Relaxed structures: amorphous Mg0.5Si0.5O1.09N0.27 on 4H-SiC

The learned potential PET-MAD made the insulator by melting and quenching. DFT then relaxed each cell, the stacks only partly.

A periodic stack with two interfaces, and hydrogen caps where the channel is cut (C120H24Mg25N16O63Si145), relaxed in r2SCAN:
393
Lattice="9.2284 5.328 0 -9.2284 5.328 0 0 0 45.2293" pbc="T T T"
Si 3.124 5.32 -0.004
Si 0.041 5.354 0.047
Si -4.564 7.937 0.039
Si 1.581 8.004 0.019
Si -1.513 7.92 0.072
Si 6.154 5.305 0.32
C 0.043 1.778 0.501
C -3.066 1.78 0.564
C -7.678 4.449 0.621
C -4.574 4.444 0.597
C -1.497 4.44 0.638
C 1.575 4.453 0.607
C -6.125 7.085 0.634
C 3.109 7.088 0.625
C -1.523 9.738 0.597
C 4.633 4.413 0.667
C -3.035 7.063 0.671
C 0.053 7.116 0.671
Si -3.079 1.783 2.528
Si 0.02 1.781 2.453
Si -7.685 4.45 2.497
Si -4.609 4.447 2.49
Si -1.53 4.44 2.509
Si 1.541 4.441 2.501
Si -6.153 7.091 2.499
Si -3.072 7.083 2.529
Si 0.013 7.103 2.534
Si 3.078 7.101 2.51
Si -1.531 9.759 2.546
Si 4.611 4.433 2.56
C -1.538 0.888 3.142
C 1.538 0.888 3.142
C -6.152 3.552 3.142
C -3.076 3.552 3.142
C 0 3.552 3.142
C 3.076 3.552 3.142
C 6.152 3.552 3.142
C -4.614 6.216 3.142
C -1.538 6.216 3.142
C 1.538 6.216 3.142
C 4.614 6.216 3.142
C 0 8.88 3.142
Si -1.538 0.888 5.036
Si 1.538 0.888 5.036
Si -6.152 3.552 5.036
Si -3.076 3.552 5.036
Si 0 3.552 5.036
Si 3.076 3.552 5.036
Si 6.152 3.552 5.036
Si -4.614 6.216 5.036
Si -1.538 6.216 5.036
Si 1.538 6.216 5.036
Si 4.614 6.216 5.036
Si 0 8.88 5.036
C -3.076 1.776 5.666
C 0 1.776 5.666
C 3.076 1.776 5.666
C -7.69 4.44 5.666
C -4.614 4.44 5.666
C -1.538 4.44 5.666
C 1.538 4.44 5.666
C 4.614 4.44 5.666
C 7.69 4.44 5.666
C -3.076 7.104 5.666
C 0 7.104 5.666
C 3.076 7.104 5.666
Si -3.076 1.776 7.554
Si 0 1.776 7.554
Si 3.076 1.776 7.554
Si -7.69 4.44 7.554
Si -4.614 4.44 7.554
Si -1.538 4.44 7.554
Si 1.538 4.44 7.554
Si 4.614 4.44 7.554
Si 7.69 4.44 7.554
Si -3.076 7.104 7.554
Si 0 7.104 7.554
Si 3.076 7.104 7.554
C 0 0 8.178
C -4.614 2.664 8.178
C -1.538 2.664 8.178
C 1.538 2.664 8.178
C 4.614 2.664 8.178
C -6.152 5.328 8.178
C -3.076 5.328 8.178
C 0 5.328 8.178
C 3.076 5.328 8.178
C 6.152 5.328 8.178
C -1.538 7.992 8.178
C 1.538 7.992 8.178
Si 0 0 10.071
Si -4.614 2.664 10.071
Si -1.538 2.664 10.071
Si 1.538 2.664 10.071
Si 4.614 2.664 10.071
Si -6.152 5.328 10.071
Si -3.076 5.328 10.071
Si 0 5.328 10.071
Si 3.076 5.328 10.071
Si 6.152 5.328 10.071
Si -1.538 7.992 10.071
Si 1.538 7.992 10.071
C -3.076 1.776 10.702
C 0 1.776 10.702
C 3.076 1.776 10.702
C -7.69 4.44 10.702
C -4.614 4.44 10.702
C -1.538 4.44 10.702
C 1.538 4.44 10.702
C 4.614 4.44 10.702
C 7.69 4.44 10.702
C -3.076 7.104 10.702
C 0 7.104 10.702
C 3.076 7.104 10.702
H -3.076 1.776 11.772
H 0 1.776 11.772
H 3.076 1.776 11.772
H -7.69 4.44 11.772
H -4.614 4.44 11.772
H -1.538 4.44 11.772
H 1.538 4.44 11.772
H 4.614 4.44 11.772
H 7.69 4.44 11.772
H -3.076 7.104 11.772
H 0 7.104 11.772
H 3.076 7.104 11.772
H -3.076 1.776 15.632
H 0 1.776 15.632
H 3.076 1.776 15.632
H -7.69 4.44 15.632
H -4.614 4.44 15.632
H -1.538 4.44 15.632
H 1.538 4.44 15.632
H 4.614 4.44 15.632
H 7.69 4.44 15.632
H -3.076 7.104 15.632
H 0 7.104 15.632
H 3.076 7.104 15.632
C -3.076 1.776 16.702
C 0 1.776 16.702
C 3.076 1.776 16.702
C -7.69 4.44 16.702
C -4.614 4.44 16.702
C -1.538 4.44 16.702
C 1.538 4.44 16.702
C 4.614 4.44 16.702
C 7.69 4.44 16.702
C -3.076 7.104 16.702
C 0 7.104 16.702
C 3.076 7.104 16.702
Si 0 0 17.333
Si -4.614 2.664 17.333
Si -1.538 2.664 17.333
Si 1.538 2.664 17.333
Si 4.614 2.664 17.333
Si -6.152 5.328 17.333
Si -3.076 5.328 17.333
Si 0 5.328 17.333
Si 3.076 5.328 17.333
Si 6.152 5.328 17.333
Si -1.538 7.992 17.333
Si 1.538 7.992 17.333
C 0 0 19.227
C -4.614 2.664 19.227
C -1.538 2.664 19.227
C 1.538 2.664 19.227
C 4.614 2.664 19.227
C -6.152 5.328 19.227
C -3.076 5.328 19.227
C 0 5.328 19.227
C 3.076 5.328 19.227
C 6.152 5.328 19.227
C -1.538 7.992 19.227
C 1.538 7.992 19.227
Si -3.076 1.776 19.85
Si 0 1.776 19.85
Si 3.076 1.776 19.85
Si -7.69 4.44 19.85
Si -4.614 4.44 19.85
Si -1.538 4.44 19.85
Si 1.538 4.44 19.85
Si 4.614 4.44 19.85
Si 7.69 4.44 19.85
Si -3.076 7.104 19.85
Si 0 7.104 19.85
Si 3.076 7.104 19.85
C -3.076 1.776 21.738
C 0 1.776 21.738
C 3.076 1.776 21.738
C -7.69 4.44 21.738
C -4.614 4.44 21.738
C -1.538 4.44 21.738
C 1.538 4.44 21.738
C 4.614 4.44 21.738
C 7.69 4.44 21.738
C -3.076 7.104 21.738
C 0 7.104 21.738
C 3.076 7.104 21.738
Si -1.538 0.888 22.369
Si 1.538 0.888 22.369
Si -6.152 3.552 22.369
Si -3.076 3.552 22.369
Si 0 3.552 22.369
Si 3.076 3.552 22.369
Si 6.152 3.552 22.369
Si -4.614 6.216 22.369
Si -1.538 6.216 22.369
Si 1.538 6.216 22.369
Si 4.614 6.216 22.369
Si 0 8.88 22.369
C -1.538 0.888 24.262
C 1.538 0.888 24.262
C -6.152 3.552 24.262
C -3.076 3.552 24.262
C 0 3.552 24.262
C 3.076 3.552 24.262
C 6.152 3.552 24.262
C -4.614 6.216 24.262
C -1.538 6.216 24.262
C 1.538 6.216 24.262
C 4.614 6.216 24.262
C 0 8.88 24.262
Si 1.535 4.428 24.837
Si -3.081 1.779 24.889
Si -0.014 1.771 24.936
Si 3.069 1.787 24.932
Si -4.626 4.448 24.888
Si -1.546 4.437 24.88
Si 4.613 4.435 24.878
Si -3.081 7.104 24.901
Si 0.001 7.111 24.888
Si 3.075 7.104 24.867
Si -1.53 9.77 24.896
Si 1.523 9.766 24.944
C 1.5 4.413 26.668
C 3.058 7.082 26.743
C 3.033 1.819 26.848
C -1.577 4.447 26.77
C 4.593 4.443 26.755
C -4.661 4.464 26.755
C 7.682 4.451 26.762
C -3.094 7.109 26.79
C -0.004 7.108 26.773
C 6.104 7.115 26.785
C -0.069 1.781 26.899
C 1.493 9.761 26.879
Si -3.126 5.344 27.348
Si -0.003 5.315 27.277
Si 3.019 5.286 27.267
Si 6.136 5.32 27.328
Si 1.462 2.702 27.444
Si -1.543 8.003 27.422
Si 1.556 7.951 27.42
Si 4.544 8.013 27.367
Si -1.643 2.7 27.452
Si 4.613 2.682 27.479
Si -6.197 5.367 27.494
Si 9.165 5.329 27.596
O 2.864 5.084 28.897
O 0.212 5.27 28.889
O -3.172 5.209 29.032
O 6.226 5.193 28.978
N -4.728 2.837 29.098
O 4.784 2.801 29.078
O -1.984 2.875 29.136
O 1.176 2.972 29.109
O -6.255 5.45 29.074
O 1.767 7.677 29.079
N -1.474 8.101 29.118
N 8.947 5.368 29.379
Si -3.367 3.691 29.705
Si 7.542 4.358 29.756
Si 1.564 4.499 29.827
Mg -0.094 6.907 30.026
Mg 4.595 4.594 30.088
Si 3.155 7.725 30.138
Mg -7.514 5.145 30.437
Mg -3.348 7.052 30.396
Mg -0.275 2.063 30.513
O 2.816 3.705 30.86
O 3.715 6.418 30.927
N 0.999 5.463 31.146
O -3.711 4.026 31.236
N 6.781 4.14 31.243
O 2.487 8.79 31.176
O -1.602 6.206 31.431
O -0.817 3.54 31.654
O -4.875 7.132 31.802
N 1.45 1.341 31.917
Si 2.866 2.386 31.917
Si -0.465 5.058 31.894
Mg 2.699 5.383 32.255
O -2.917 2.151 32.688
Si -3.737 3.533 32.787
Si 7.238 4.361 32.816
Mg 2.346 8.604 33.113
O 2.665 3.427 33.252
N 8.152 5.778 33.337
Si 0.654 0.815 33.408
Mg -2.108 6.665 33.366
O -0.375 5.596 33.533
O -5.056 3.169 33.605
O 2.065 6.689 33.556
O -3.146 4.821 33.65
O 5.88 4.92 33.728
O -1.401 8.458 33.681
Si 6.64 6.456 33.889
O 1.178 9.967 33.862
Si 0.929 6.026 34.45
N 0.806 1.923 34.748
Si 2.023 3.149 34.771
O -3.297 6.921 34.974
O 1.428 4.644 35.134
Si -3.774 5.4 35.117
Mg -0.303 9.428 35.122
Mg 5.111 3.367 35.168
O 6.151 7.095 35.255
O -5.295 5.059 35.439
O 0.54 7.242 35.534
Mg -4.746 2.916 35.631
O 3.3 2.779 35.664
O -3.066 4.408 36.237
Si 0.024 1.658 36.384
O -0.865 3.061 36.641
N 8.379 5.533 36.616
O 3.859 6.725 36.69
O -1.07 5.83 36.795
Mg -6.199 6.141 36.807
O 5.661 4.174 36.853
Mg 6.281 6.136 36.946
Si -1.688 4.365 37.142
Si 0.196 6.768 37.101
O 1.345 1.832 37.333
O 1.394 5.78 37.566
Si 2.972 6.12 37.857
O -0.009 8.037 38.048
Si 4.962 3.699 38.242
O -6.179 4.812 38.3
O -5.022 7.562 38.264
O 3.501 4.62 38.367
Mg -1.104 9.674 38.403
Mg 2.301 2.992 38.519
O -3.244 1.989 38.662
N -1.916 4.403 38.812
O 2.848 7.097 39.135
O -0.713 2.001 39.303
Mg 1.906 8.97 39.314
Si -2.101 2.859 39.388
N 6.071 4.053 39.465
Mg -5.398 6.038 39.53
O 0.22 10.214 39.924
O 1.994 1.669 40.027
Mg 4.548 7.768 40.049
Si 0.449 1.168 40.083
Mg -2.176 5.955 40.085
O -3.966 5.854 40.779
Si 5.396 4.602 40.938
O 4.581 6.003 40.964
Mg 2.621 6.414 41.046
O -2.768 2.9 41.062
N 2.91 8.538 41.215
O -1.128 7.151 41.395
O 4.205 3.541 41.531
O 1.871 4.652 41.518
O 0.031 1.645 41.602
O -1.244 4.769 41.648
O 6.676 4.778 41.995
Mg -0.961 8.98 42.158
Mg -1.729 1.15 42.297
Mg 0.323 3.654 42.267
Si -2.416 3.883 42.428
Si 2.953 3.936 42.547
Mg -4.498 6.4 42.509
Mg 1.476 0.907 42.694
Si -1.292 6.22 42.743
Si 3.043 8.863 42.814
N 1.878 2.825 43.407
N -6.136 5.196 43.413
N -2.817 5.357 43.398
N -1.678 2.779 43.467
O -0.113 10.504 43.516
O -4.799 2.825 43.556
O 3.31 5.177 43.61
O -0.029 5.498 43.627
O 1.751 8.093 43.623
O -1.422 7.708 43.682
O -4.516 7.908 43.698
Si -1.507 2.697 45.148
Si 1.654 2.702 45.114
Si -4.633 2.686 45.19
Si -6.125 5.324 45.151
Si -3.018 5.313 45.182
Si 0.012 10.623 45.153

A periodic stack with two interfaces, and hydrogen caps where the channel is cut (C120H24Mg25N16O63Si145), relaxed in r2SCAN:
393
Lattice="9.2284 5.328 0 -9.2284 5.328 0 0 0 45.58" pbc="T T T"
Si -1.505 2.649 0.008
Si -3.045 5.288 0.023
Si 6.161 5.376 0.047
Si -4.591 2.664 0.141
Si 3.095 5.307 0.067
Si 1.584 7.952 0.09
C 0.031 1.754 0.563
C -1.466 4.436 0.578
C 1.564 4.401 0.601
C 4.646 4.424 0.573
C 7.684 4.436 0.601
C -6.099 7.086 0.561
C -3.038 7.085 0.602
C 0.021 7.098 0.62
C 1.561 9.751 0.59
C -3.045 1.785 0.705
C -4.579 4.43 0.681
C 3.11 7.085 0.696
Si 0.006 1.775 2.473
Si -7.691 4.442 2.499
Si -4.612 4.447 2.536
Si -1.519 4.442 2.498
Si 1.533 4.428 2.493
Si 4.618 4.434 2.499
Si 7.683 4.44 2.502
Si -6.143 7.103 2.466
Si -3.075 7.103 2.493
Si -0.005 7.101 2.513
Si -3.068 1.777 2.553
Si 3.077 7.102 2.554
C -1.538 0.888 3.142
C 1.538 0.888 3.142
C -6.152 3.552 3.142
C -3.076 3.552 3.142
C 0 3.552 3.142
C 3.076 3.552 3.142
C 6.152 3.552 3.142
C -4.614 6.216 3.142
C -1.538 6.216 3.142
C 1.538 6.216 3.142
C 4.614 6.216 3.142
C 0 8.88 3.142
Si -1.538 0.888 5.036
Si 1.538 0.888 5.036
Si -6.152 3.552 5.036
Si -3.076 3.552 5.036
Si 0 3.552 5.036
Si 3.076 3.552 5.036
Si 6.152 3.552 5.036
Si -4.614 6.216 5.036
Si -1.538 6.216 5.036
Si 1.538 6.216 5.036
Si 4.614 6.216 5.036
Si 0 8.88 5.036
C -3.076 1.776 5.666
C 0 1.776 5.666
C 3.076 1.776 5.666
C -7.69 4.44 5.666
C -4.614 4.44 5.666
C -1.538 4.44 5.666
C 1.538 4.44 5.666
C 4.614 4.44 5.666
C 7.69 4.44 5.666
C -3.076 7.104 5.666
C 0 7.104 5.666
C 3.076 7.104 5.666
Si -3.076 1.776 7.554
Si 0 1.776 7.554
Si 3.076 1.776 7.554
Si -7.69 4.44 7.554
Si -4.614 4.44 7.554
Si -1.538 4.44 7.554
Si 1.538 4.44 7.554
Si 4.614 4.44 7.554
Si 7.69 4.44 7.554
Si -3.076 7.104 7.554
Si 0 7.104 7.554
Si 3.076 7.104 7.554
C 0 0 8.178
C -4.614 2.664 8.178
C -1.538 2.664 8.178
C 1.538 2.664 8.178
C 4.614 2.664 8.178
C -6.152 5.328 8.178
C -3.076 5.328 8.178
C 0 5.328 8.178
C 3.076 5.328 8.178
C 6.152 5.328 8.178
C -1.538 7.992 8.178
C 1.538 7.992 8.178
Si 0 0 10.071
Si -4.614 2.664 10.071
Si -1.538 2.664 10.071
Si 1.538 2.664 10.071
Si 4.614 2.664 10.071
Si -6.152 5.328 10.071
Si -3.076 5.328 10.071
Si 0 5.328 10.071
Si 3.076 5.328 10.071
Si 6.152 5.328 10.071
Si -1.538 7.992 10.071
Si 1.538 7.992 10.071
C -3.076 1.776 10.702
C 0 1.776 10.702
C 3.076 1.776 10.702
C -7.69 4.44 10.702
C -4.614 4.44 10.702
C -1.538 4.44 10.702
C 1.538 4.44 10.702
C 4.614 4.44 10.702
C 7.69 4.44 10.702
C -3.076 7.104 10.702
C 0 7.104 10.702
C 3.076 7.104 10.702
H -3.076 1.776 11.772
H 0 1.776 11.772
H 3.076 1.776 11.772
H -7.69 4.44 11.772
H -4.614 4.44 11.772
H -1.538 4.44 11.772
H 1.538 4.44 11.772
H 4.614 4.44 11.772
H 7.69 4.44 11.772
H -3.076 7.104 11.772
H 0 7.104 11.772
H 3.076 7.104 11.772
H -3.076 1.776 15.632
H 0 1.776 15.632
H 3.076 1.776 15.632
H -7.69 4.44 15.632
H -4.614 4.44 15.632
H -1.538 4.44 15.632
H 1.538 4.44 15.632
H 4.614 4.44 15.632
H 7.69 4.44 15.632
H -3.076 7.104 15.632
H 0 7.104 15.632
H 3.076 7.104 15.632
C -3.076 1.776 16.702
C 0 1.776 16.702
C 3.076 1.776 16.702
C -7.69 4.44 16.702
C -4.614 4.44 16.702
C -1.538 4.44 16.702
C 1.538 4.44 16.702
C 4.614 4.44 16.702
C 7.69 4.44 16.702
C -3.076 7.104 16.702
C 0 7.104 16.702
C 3.076 7.104 16.702
Si 0 0 17.333
Si -4.614 2.664 17.333
Si -1.538 2.664 17.333
Si 1.538 2.664 17.333
Si 4.614 2.664 17.333
Si -6.152 5.328 17.333
Si -3.076 5.328 17.333
Si 0 5.328 17.333
Si 3.076 5.328 17.333
Si 6.152 5.328 17.333
Si -1.538 7.992 17.333
Si 1.538 7.992 17.333
C 0 0 19.227
C -4.614 2.664 19.227
C -1.538 2.664 19.227
C 1.538 2.664 19.227
C 4.614 2.664 19.227
C -6.152 5.328 19.227
C -3.076 5.328 19.227
C 0 5.328 19.227
C 3.076 5.328 19.227
C 6.152 5.328 19.227
C -1.538 7.992 19.227
C 1.538 7.992 19.227
Si -3.076 1.776 19.85
Si 0 1.776 19.85
Si 3.076 1.776 19.85
Si -7.69 4.44 19.85
Si -4.614 4.44 19.85
Si -1.538 4.44 19.85
Si 1.538 4.44 19.85
Si 4.614 4.44 19.85
Si 7.69 4.44 19.85
Si -3.076 7.104 19.85
Si 0 7.104 19.85
Si 3.076 7.104 19.85
C -3.076 1.776 21.738
C 0 1.776 21.738
C 3.076 1.776 21.738
C -7.69 4.44 21.738
C -4.614 4.44 21.738
C -1.538 4.44 21.738
C 1.538 4.44 21.738
C 4.614 4.44 21.738
C 7.69 4.44 21.738
C -3.076 7.104 21.738
C 0 7.104 21.738
C 3.076 7.104 21.738
Si -1.538 0.888 22.369
Si 1.538 0.888 22.369
Si -6.152 3.552 22.369
Si -3.076 3.552 22.369
Si 0 3.552 22.369
Si 3.076 3.552 22.369
Si 6.152 3.552 22.369
Si -4.614 6.216 22.369
Si -1.538 6.216 22.369
Si 1.538 6.216 22.369
Si 4.614 6.216 22.369
Si 0 8.88 22.369
C -1.538 0.888 24.262
C 1.538 0.888 24.262
C -6.152 3.552 24.262
C -3.076 3.552 24.262
C 0 3.552 24.262
C 3.076 3.552 24.262
C 6.152 3.552 24.262
C -4.614 6.216 24.262
C -1.538 6.216 24.262
C 1.538 6.216 24.262
C 4.614 6.216 24.262
C 0 8.88 24.262
Si 7.686 4.44 24.85
Si -3.081 1.788 24.908
Si 0 1.772 24.887
Si 3.064 1.781 24.899
Si -7.688 4.445 24.928
Si -4.629 4.438 24.919
Si -1.538 4.436 24.916
Si 1.524 4.443 24.906
Si 4.615 4.435 24.85
Si -3.087 7.102 24.9
Si -0.005 7.104 24.911
Si 3.07 7.117 24.886
C 4.607 4.436 26.709
C 7.659 4.437 26.7
C -0.014 1.748 26.774
C -3.086 1.796 26.847
C 3.033 1.801 26.78
C -4.646 4.439 26.808
C -1.533 4.422 26.822
C -7.694 4.453 26.834
C 1.507 4.454 26.821
C -3.107 7.094 26.81
C -0.027 7.11 26.809
C 3.055 7.118 26.752
Si 3.074 5.347 27.27
Si 6.133 5.318 27.317
Si -1.566 8.008 27.327
Si -1.501 2.644 27.418
Si 1.478 2.67 27.427
Si 4.563 2.679 27.383
Si -3.098 5.288 27.436
Si -0.036 10.615 27.371
Si -6.156 5.374 27.532
Si -0.032 5.354 27.495
Si 1.517 8.003 27.474
Si 4.55 8.01 27.452
O 3.339 5.363 28.908
O 8.88 5.164 28.991
O -3.089 5.264 29.036
O -1.703 8.225 28.996
O -1.341 2.435 29.111
N 6.114 5.18 29.104
O -0.097 5.339 29.118
O 1.557 7.937 29.053
O 4.52 7.955 29.118
N 1.427 2.571 29.189
N 4.383 2.875 29.164
N -5.983 5.645 29.198
Si 2.956 1.882 29.72
Si 7.626 4.41 29.714
Si 4.575 4.531 29.68
Mg -3.117 1.837 29.965
Mg -2.815 6.902 30.047
Mg 2.648 6.837 30.092
Si -0.008 2.47 30.213
Mg -4.5 4.512 30.307
Si -0.11 5.44 30.805
O 4.296 5.023 31.163
O 1.475 5.698 31.154
O 0.096 1.313 31.333
O -3.19 3.149 31.345
N -0.436 3.752 31.338
O 7.54 4.404 31.272
O 2.914 2.239 31.371
N -1.294 6.469 31.369
N -3.958 6.19 31.592
Mg 2.676 4.357 31.959
O -6.341 4.982 32.084
Si -5.493 6.314 32.236
Si -1.958 3.52 32.333
Si -2.493 6.128 32.505
Mg 8.438 5.399 32.613
Mg 0.639 2.454 33.061
O -1.682 2.091 33.264
N -2.159 4.74 33.426
O 1.614 4.162 33.596
Mg -7.181 4.335 33.687
O -5.51 6.989 33.731
O -2.819 7.182 33.815
O 2.621 6.765 33.99
O 0.73 0.691 34.053
O 4.925 3.959 34.252
O -5.554 3.784 34.513
Si -4.24 7.688 34.462
Si 1.842 5.43 34.578
Si -2.4 1.56 34.704
N 5.157 6.563 34.726
N 0.314 8.893 34.655
O 7.61 5.458 34.83
Si 3.787 7.604 34.87
Mg -2.251 5.765 35.221
O 0.461 6.04 35.204
Si -0.016 10.451 35.281
Si 4.598 5.034 35.42
O 2.964 4.953 35.674
Si 0.109 7.632 35.74
O -1.962 2.573 35.875
O -4.246 7.327 36.013
O -3.463 4.681 36.36
O -1.383 7.235 36.39
O 3.606 7.429 36.556
O 5.214 4.805 36.884
N -8.955 5.371 36.914
Si -2.606 3.528 37.038
Mg -4.8 5.867 37.219
N 0.952 7.776 37.23
Mg -3.275 8.299 37.482
O -6.364 4.442 37.571
Si 2.532 8.107 37.6
O -1.288 4.346 37.66
Si -7.601 5.596 37.826
Mg -0.254 6.149 37.855
O 2.451 1.639 38.013
Mg 4.79 6.389 38.031
O -3.316 2.685 38.212
Mg -0.436 9.034 38.429
O -3.668 6.582 38.652
O 2.904 7.363 39.028
O 0.684 4.677 39.098
N -2.361 9.234 39.076
Mg 1.827 3.055 39.236
Si -0.762 3.909 39.196
O -0.666 2.293 39.252
O -8.02 5.089 39.41
O -0.523 7.199 39.483
O 5.254 5.994 39.938
Mg -2.372 7.386 39.933
Mg -2.551 2.26 40.088
Mg -3.781 5.237 40.066
O -1.971 4.282 40.202
Mg 1.186 7.034 40.249
Si 6.371 4.83 40.335
Mg 0.069 1.114 40.626
Si -6.993 4.62 40.744
N -5.378 4.247 40.857
Mg 3.921 7.403 40.885
O 1.126 2.757 41.02
O 7.603 5.626 41.161
O 1.266 8.791 41.346
O 3.544 2.556 41.642
O 5.842 3.94 41.706
O 2.184 6.318 41.749
N -3.284 6.563 41.663
O -7.469 5.867 41.796
O -3.47 2.311 41.858
Si 2.04 2.218 42.241
Si -4.167 7.874 42.233
Mg -4.503 4.848 42.725
Mg 7.525 4.49 42.923
Mg -1.761 6.238 42.969
Mg 1.518 9.634 43.178
Si 1.772 6.235 43.284
Si -3.145 1.951 43.369
N 1.644 2.575 43.766
O 0.279 5.59 43.813
O -1.756 2.577 43.945
O -6.043 5.061 43.95
O 6.189 5.676 43.931
O -4.369 8.014 43.865
O -1.51 8.001 43.885
O -0.082 10.423 43.916
O -3.013 5.173 43.994
O 2.978 5.457 44.02
O 1.673 7.77 43.985
O -4.475 2.603 44.075
Si 1.592 2.616 45.399
Si -4.556 7.964 45.495
Si -1.517 7.989 45.532
Si -0.003 10.633 45.532
Si -6.091 5.297 45.557
Si 0.082 5.334 45.551
